Relaxed crystal structures

Li2Ta3S6 (P63/mcm), relaxed in r2SCAN:
{"group": "P6_3/mcm", "cell": {"a": 5.792, "c": 12.949}, "sites": [["Li", "4d", "1/3", "2/3", 0], ["Ta", "2a", 0, 0, 0.25], ["Ta", "4c", "1/3", "2/3", 0.25], ["S", "12k", 0.3321, 0, 0.1298]]}

TaMo2S6 (P63/mcm), relaxed in r2SCAN:
{"group": "P6_3/mcm", "cell": {"a": 5.628, "c": 12.603}, "sites": [["Ta", "2a", 0, 0, 0.25], ["Mo", "4c", "1/3", "2/3", 0.25], ["S", "12k", 0.3384, 0, 0.1279]]}

Ti2TaS6 (P-31m), relaxed in r2SCAN:
{"group": "P-31m", "cell": {"a": 5.904, "c": 6.046}, "sites": [["Ta", "1a", 0, 0, 0], ["Ti", "2c", "1/3", "2/3", 0], ["S", "6k", 0.3348, 0, 0.2389]]}

Ti3TaS4 (P-6m2), relaxed in r2SCAN:
{"group": "P-6m2", "cell": {"a": 6.546, "c": 3.22}, "sites": [["Ta", "1a", 0, 0, 0], ["Ti", "3j", 0.5017, 0.4983, 0], ["S", "3k", 0.169, 0.831, 0.5], ["S", "1f", "2/3", "1/3", 0.5]]}

Ti3TaS6 (R-3), relaxed in r2SCAN:
{"group": "R-3", "cell": {"a": 5.927, "c": 17.479}, "sites": [["Ta", "3a", 0, 0, 0], ["Ti", "3b", 0, 0, 0.5], ["Ti", "6c", 0, 0, 0.3338], ["S", "18f", 0.333, 0.001, 0.2489]]}

TaMo2S6 (Cmcm), relaxed in r2SCAN:
{"group": "Cmcm", "cell": {"a": 9.742, "b": 5.625, "c": 12.642}, "sites": [["Ta", "4c", 0, 0.3342, 0.25], ["Mo", "8g", 0.3334, 0.3343, 0.25], ["S", "8f", 0, 0.6727, 0.1282], ["S", "16h", 0.1693, 0.165, 0.1282]]}

Ti4TaS5 (P-6m2), relaxed in PBEsol:
{"group": "P-6m2", "cell": {"a": 3.218, "c": 16.057}, "sites": [["Ta", "1a", 0, 0, 0], ["Ti", "2g", 0, 0, 0.2015], ["Ti", "2g", 0, 0, 0.4003], ["S", "2h", "1/3", "2/3", 0.1031], ["S", "2i", "2/3", "1/3", 0.3013], ["S", "1d", "1/3", "2/3", 0.5]]}

TaBS (P-3m1), relaxed in r2SCAN:
{"group": "P-3m1", "cell": {"a": 3.205, "c": 9.853}, "sites": [["Ta", "2c", 0, 0, 0.1594], ["B", "2d", "1/3", "2/3", -0.0011], ["S", "2d", "1/3", "2/3", 0.3241]]}

MoBS (P-3m1), relaxed in r2SCAN:
{"group": "P-3m1", "cell": {"a": 3.114, "c": 9.869}, "sites": [["Mo", "2c", 0, 0, 0.1602], ["B", "2d", "1/3", "2/3", 0.0101], ["S", "2d", "1/3", "2/3", 0.3222]]}

Ta6B5S6 (P31m), relaxed in r2SCAN:
{"group": "P31m", "cell": {"a": 5.562, "c": 9.734}, "sites": [["Ta", "3c", 0.3366, 0, 0.159], ["Ta", "3c", 0.3226, 0, 0.8402], ["B", "2b", "1/3", "2/3", -0.0054], ["B", "3c", 0.6599, 0, 0.0025], ["S", "1a", 0, 0, 0.3201], ["S", "2b", "1/3", "2/3", 0.3263], ["S", "3c", 0.6608, 0, 0.6741]]}

Ta7B8S8 (P3m1), relaxed in r2SCAN:
{"group": "P3m1", "cell": {"a": 6.375, "c": 9.591}, "sites": [["Ta", "3d", 0.4968, 0.5032, 0.161], ["Ta", "3d", 0.5019, 0.4981, 0.8225], ["Ta", "1a", 0, 0, 0.8256], ["B", "3d", 0.1664, 0.8336, -0.0136], ["B", "1c", "2/3", "1/3", -0.0126], ["B", "3d", 0.8332, 0.1668, -0.0076], ["B", "1b", "1/3", "2/3", -0.0084], ["S", "3d", 0.1592, 0.8408, 0.3121], ["S", "1c", "2/3", "1/3", 0.3267], ["S", "3d", 0.8344, 0.1656, 0.6541], ["S", "1b", "1/3", "2/3", 0.6549]]}

TaMo2S6 (Cmcm), relaxed in r2SCAN:
{"group": "Cmcm", "cell": {"a": 3.25, "b": 16.897, "c": 12.71}, "sites": [["Ta", "4c", 0, 0.1095, 0.25], ["Mo", "4c", 0, 0.4429, 0.25], ["Mo", "4c", 0, 0.7804, 0.25], ["S", "8f", 0, 0.2241, 0.1298], ["S", "8f", 0, 0.5535, 0.1275], ["S", "8f", 0, 0.8893, 0.1295]]}

Ta3B2S3 (P3m1), relaxed in r2SCAN:
{"group": "P3m1", "cell": {"a": 3.227, "c": 13.125}, "sites": [["Ta", "1a", 0, 0, 0.12], ["Ta", "1a", 0, 0, 0.8858], ["Ta", "1a", 0, 0, 0.3812], ["B", "1b", "1/3", "2/3", 0.0065], ["B", "1c", "2/3", "1/3", 0.0043], ["S", "1c", "2/3", "1/3", 0.7627], ["S", "1b", "1/3", "2/3", 0.2559], ["S", "1b", "1/3", "2/3", 0.5021]]}
